Relaxed structures from a DFT study of a single Cu adatom on W(110) under 1.5% of biaxial tension

They can include metastable forms and reference structures, such as a clean host or a free molecule. Learned potentials proposed many of the starting structures, and made any amorphous part.

A clean slab (W64), relaxed in r2SCAN+rVV10 with the first 32 atoms held:
64
Lattice="11.1164 0 0 -3.7055 10.4806 0 0 0 22.2" pbc="T T F"
W 0 0 2
W 2.779 0 2
W 5.558 0 2
W 8.337 0 2
W -0.926 2.62 2
W 1.853 2.62 2
W 4.632 2.62 2
W 7.411 2.62 2
W -1.853 5.24 2
W 0.926 5.24 2
W 3.705 5.24 2
W 6.485 5.24 2
W -2.779 7.861 2
W 0 7.861 2
W 2.779 7.861 2
W 5.558 7.861 2
W 0.926 1.31 4.236
W 3.705 1.31 4.236
W 6.485 1.31 4.236
W 9.264 1.31 4.236
W 0 3.93 4.236
W 2.779 3.93 4.236
W 5.558 3.93 4.236
W 8.337 3.93 4.236
W -0.926 6.55 4.236
W 1.853 6.55 4.236
W 4.632 6.55 4.236
W 7.411 6.55 4.236
W -1.853 9.171 4.236
W 0.926 9.171 4.236
W 3.706 9.171 4.236
W 6.485 9.171 4.236
W 0 0 6.455
W 2.779 0 6.455
W 5.558 0 6.455
W 8.337 0 6.455
W -0.926 2.62 6.455
W 1.853 2.62 6.455
W 4.632 2.62 6.455
W 7.411 2.62 6.455
W -1.853 5.24 6.455
W 0.926 5.24 6.455
W 3.705 5.24 6.455
W 6.485 5.24 6.455
W -2.779 7.861 6.455
W 0 7.861 6.455
W 2.779 7.861 6.455
W 5.558 7.861 6.455
W 0.926 1.31 8.583
W 3.705 1.31 8.583
W 6.485 1.31 8.583
W 9.264 1.31 8.583
W 0 3.93 8.583
W 2.779 3.93 8.583
W 5.558 3.93 8.583
W 8.337 3.93 8.583
W -0.926 6.55 8.583
W 1.853 6.55 8.583
W 4.632 6.55 8.583
W 7.411 6.55 8.583
W -1.853 9.171 8.583
W 0.926 9.171 8.583
W 3.706 9.171 8.583
W 6.485 9.171 8.583

A clean slab (W64), relaxed in PBEsol with the first 32 atoms held:
64
Lattice="11.0914 0 0 -3.6971 10.4571 0 0 0 22.1501" pbc="T T F"
W 0 0 1.995
W 2.773 0 1.995
W 5.546 0 1.995
W 8.318 0 1.995
W -0.924 2.614 1.995
W 1.849 2.614 1.995
W 4.621 2.614 1.995
W 7.394 2.614 1.995
W -1.849 5.229 1.995
W 0.924 5.229 1.995
W 3.697 5.229 1.995
W 6.47 5.229 1.995
W -2.773 7.843 1.995
W 0 7.843 1.995
W 2.773 7.843 1.995
W 5.546 7.843 1.995
W 0.924 1.307 4.226
W 3.697 1.307 4.226
W 6.47 1.307 4.226
W 9.243 1.307 4.226
W 0 3.921 4.226
W 2.773 3.921 4.226
W 5.546 3.921 4.226
W 8.318 3.921 4.226
W -0.924 6.536 4.226
W 1.849 6.536 4.226
W 4.621 6.536 4.226
W 7.394 6.536 4.226
W -1.849 9.15 4.226
W 0.924 9.15 4.226
W 3.697 9.15 4.226
W 6.47 9.15 4.226
W 0 0 6.434
W 2.773 0 6.434
W 5.546 0 6.434
W 8.318 0 6.434
W -0.924 2.614 6.434
W 1.849 2.614 6.434
W 4.621 2.614 6.434
W 7.394 2.614 6.434
W -1.849 5.229 6.434
W 0.924 5.229 6.434
W 3.697 5.229 6.434
W 6.47 5.229 6.434
W -2.773 7.843 6.434
W 0 7.843 6.434
W 2.773 7.843 6.434
W 5.546 7.843 6.434
W 0.924 1.307 8.553
W 3.697 1.307 8.553
W 6.47 1.307 8.553
W 9.243 1.307 8.553
W 0 3.921 8.553
W 2.773 3.921 8.553
W 5.546 3.921 8.553
W 8.318 3.921 8.553
W -0.924 6.536 8.553
W 1.849 6.536 8.553
W 4.621 6.536 8.553
W 7.394 6.536 8.553
W -1.849 9.15 8.553
W 0.924 9.15 8.553
W 3.697 9.15 8.553
W 6.47 9.15 8.553

A clean slab (W64), relaxed in RPBE with the first 32 atoms held:
64
Lattice="11.2427 0 0 -3.7475 10.5997 0 0 0 22.4522" pbc="T T F"
W 0 0 2.023
W 2.811 0 2.023
W 5.621 0 2.023
W 8.432 0 2.023
W -0.937 2.65 2.023
W 1.874 2.65 2.023
W 4.684 2.65 2.023
W 7.495 2.65 2.023
W -1.874 5.3 2.023
W 0.937 5.3 2.023
W 3.748 5.3 2.023
W 6.558 5.3 2.023
W -2.811 7.95 2.023
W 0 7.95 2.023
W 2.811 7.95 2.023
W 5.621 7.95 2.023
W 0.937 1.325 4.284
W 3.748 1.325 4.284
W 6.558 1.325 4.284
W 9.369 1.325 4.284
W 0 3.975 4.284
W 2.811 3.975 4.284
W 5.621 3.975 4.284
W 8.432 3.975 4.284
W -0.937 6.625 4.284
W 1.874 6.625 4.284
W 4.684 6.625 4.284
W 7.495 6.625 4.284
W -1.874 9.275 4.284
W 0.937 9.275 4.284
W 3.748 9.275 4.284
W 6.558 9.275 4.284
W 0 0 6.526
W 2.811 0 6.526
W 5.621 0 6.526
W 8.432 0 6.526
W -0.937 2.65 6.526
W 1.874 2.65 6.526
W 4.684 2.65 6.526
W 7.495 2.65 6.526
W -1.874 5.3 6.526
W 0.937 5.3 6.526
W 3.748 5.3 6.526
W 6.558 5.3 6.526
W -2.811 7.95 6.526
W 0 7.95 6.526
W 2.811 7.95 6.526
W 5.621 7.95 6.526
W 0.937 1.325 8.672
W 3.748 1.325 8.672
W 6.558 1.325 8.672
W 9.369 1.325 8.672
W 0 3.975 8.672
W 2.811 3.975 8.672
W 5.621 3.975 8.672
W 8.432 3.975 8.672
W -0.937 6.625 8.672
W 1.874 6.625 8.672
W 4.684 6.625 8.672
W 7.495 6.625 8.672
W -1.874 9.275 8.672
W 0.937 9.275 8.672
W 3.748 9.275 8.672
W 6.558 9.275 8.672
